Relaxed structures: InAs0.5P0.5/In0.4375Al0.4375Ga0.125As0.875P0.125 on InP(001)

Each layer is strained to the substrate's lattice, and an alloy is one quasirandom cell.

A superlattice of the two layers (Al12As36Ga3In33P12), relaxed in r2SCAN:
96
Lattice="8.3226 0 0 0 8.3226 0 0 0 35.5124" pbc="T T T"
In 0.023 0.015 0.669
In 4.144 0.023 0.713
In 4.109 4.145 0.706
In 0.057 4.151 0.709
P 2.086 4.153 2.248
As 6.241 4.172 2.225
As 6.254 8.313 2.241
As 2.073 0.011 2.283
In 2.079 2.139 3.789
In 6.247 2.086 3.798
In 2.113 6.187 3.785
In 6.208 6.238 3.831
As 0.014 6.225 5.348
P 4.145 6.224 5.326
As 0.007 2.102 5.367
As 4.157 2.096 5.359
In 4.117 8.267 6.846
In 4.163 4.215 6.895
In 0.047 8.319 6.904
In 8.32 4.17 6.956
P 2.097 4.179 8.395
P 6.224 4.183 8.399
P 2.1 8.306 8.402
As 6.226 8.308 8.403
In 2.123 2.086 9.85
In 6.197 2.133 9.901
In 2.081 6.238 9.899
In 6.244 6.195 9.948
As 0.015 2.1 11.411
P 4.143 2.109 11.396
P 0.015 6.223 11.401
P 4.147 6.217 11.39
In 4.162 8.321 12.817
In 4.115 4.168 12.909
In 8.319 8.271 12.906
In 0.049 4.214 12.964
As 2.116 8.296 14.424
As 6.203 8.303 14.436
P 2.101 4.193 14.469
As 6.224 4.181 14.465
In 2.104 2.11 15.919
In 6.216 2.071 15.997
In 2.152 6.219 16.016
In 6.167 6.252 16.055
As 0.03 1.996 17.494
As 0.009 6.323 17.523
As 4.126 2.089 17.579
P 4.148 6.231 17.626
Al 0.029 0.008 18.915
Ga 4.142 4.19 18.928
Al 4.132 8.288 18.89
In 0.017 4.15 18.984
As 6.232 0.084 20.205
As 2.089 8.305 20.316
As 6.119 4.087 20.377
As 2.202 4.179 20.452
Al 2.117 2.044 21.711
Al 6.195 2.029 21.712
Al 2.118 6.281 21.775
In 6.203 6.303 21.78
As 8.321 2.069 22.995
As 4.151 1.949 23.116
As 0.103 6.252 23.168
As 4.053 6.361 23.289
In 4.144 4.099 24.635
In 0.057 0.056 24.686
Al 4.099 0.057 24.687
In 0.015 4.105 24.651
P 2.2 0.111 26.115
As 6.128 0.088 26.085
As 2.088 4.064 26.235
As 6.233 4.067 26.206
Al 2.119 2.004 27.549
Ga 6.197 2.036 27.588
In 2.16 6.322 27.596
In 6.166 6.276 27.627
As 0.018 1.939 28.868
As 4.136 2.058 29.002
As 0.009 6.359 29.074
P 4.155 6.248 29.196
Al 0.013 0.048 30.442
In 0.033 4.093 30.381
Ga 4.137 4.151 30.406
Al 4.152 8.317 30.426
As 2.088 0.019 31.829
As 6.239 0.115 31.759
As 6.154 4.053 31.801
As 2.176 4.149 31.903
Al 2.104 2.067 33.242
Al 6.221 2.077 33.244
Al 2.1 6.262 33.215
In 6.229 6.251 33.223
As 0.005 2.097 34.571
As 4.159 2.073 34.609
As 0.11 6.232 34.64
As 4.055 6.255 34.678
